Relaxed structures: AlN/Al0.125Ga0.875N on AlN(0001)

Each layer is strained to the substrate's lattice, and an alloy is one quasirandom cell.

A superlattice of the two layers (Al27Ga21N48), relaxed in r2SCAN:
96
Lattice="6.204 0 0 -3.102 5.3728 0 0 0 30.5533" pbc="T T T"
N 0 1.794 0.649
N -1.547 4.476 0.644
N 1.548 4.476 0.644
N 3.102 1.79 0.652
Al 1.551 0.895 1.234
Al 4.653 0.895 1.234
Al 0 3.583 1.239
Al 3.102 3.583 1.231
N 1.55 0.895 3.121
N 4.654 0.895 3.121
N 0 3.582 3.125
N 3.102 3.583 3.119
Al 0 1.79 3.721
Al 3.102 1.791 3.718
Al -1.552 4.477 3.721
Al 1.552 4.477 3.721
N 0 1.79 5.607
N 3.102 1.791 5.605
N -1.551 4.477 5.607
N 1.551 4.477 5.607
Al 1.551 0.895 6.206
Al 4.653 0.895 6.206
Al 0 3.582 6.205
Al 3.102 3.581 6.206
N 1.551 0.895 8.092
N 4.653 0.895 8.092
N 0 3.581 8.092
N 3.102 3.581 8.092
Al 0 1.79 8.692
Al 3.102 1.791 8.693
Al -1.551 4.477 8.691
Al 1.551 4.477 8.691
N 0 1.79 10.578
N 3.102 1.791 10.581
N -1.551 4.477 10.577
N 1.551 4.477 10.577
Al 1.55 0.894 11.179
Al 4.654 0.894 11.179
Al 0 3.581 11.175
Al 3.102 3.583 11.178
N 1.549 0.894 13.066
N 4.655 0.894 13.066
N 0 3.582 13.059
N 3.102 3.584 13.066
Al 0 1.794 13.665
Al 3.102 1.79 13.655
Al -1.548 4.475 13.664
Al 1.548 4.475 13.664
N 3.102 1.791 15.533
N 0 1.83 15.553
N -1.517 4.457 15.553
N 1.517 4.457 15.553
Ga 1.55 0.894 16.208
Ga 4.654 0.894 16.208
Al 0 3.581 16.199
Ga 3.102 3.582 16.21
N 0 3.582 18.096
N 1.552 0.895 18.156
N 4.652 0.895 18.156
N 3.102 3.581 18.161
Ga 0 1.799 18.808
Ga 3.102 1.789 18.826
Ga -1.542 4.474 18.812
Ga 1.542 4.474 18.812
N 0 1.794 20.758
N 3.102 1.788 20.779
N -1.546 4.478 20.767
N 1.546 4.478 20.767
Ga 1.546 0.896 21.441
Ga 4.658 0.896 21.441
Ga 0 3.579 21.444
Ga 3.102 3.585 21.429
N 1.514 0.914 23.401
N 4.69 0.914 23.401
N 0 3.543 23.396
N 3.102 3.587 23.377
Al 0 1.795 24.039
Ga 3.102 1.79 24.033
Ga -1.548 4.477 24.048
Ga 1.548 4.477 24.048
N 0 1.833 25.94
N 3.102 1.793 25.977
N -1.518 4.459 26.002
N 1.518 4.459 26.002
Ga 1.543 0.901 26.629
Ga 4.661 0.901 26.629
Al 0 3.575 26.621
Ga 3.102 3.584 26.641
N 0 3.578 28.518
N 1.548 0.897 28.579
N 4.656 0.897 28.579
N 3.102 3.582 28.588
Ga 0 1.8 29.243
Ga 3.102 1.79 29.249
Ga -1.542 4.474 29.236
Ga 1.542 4.474 29.236
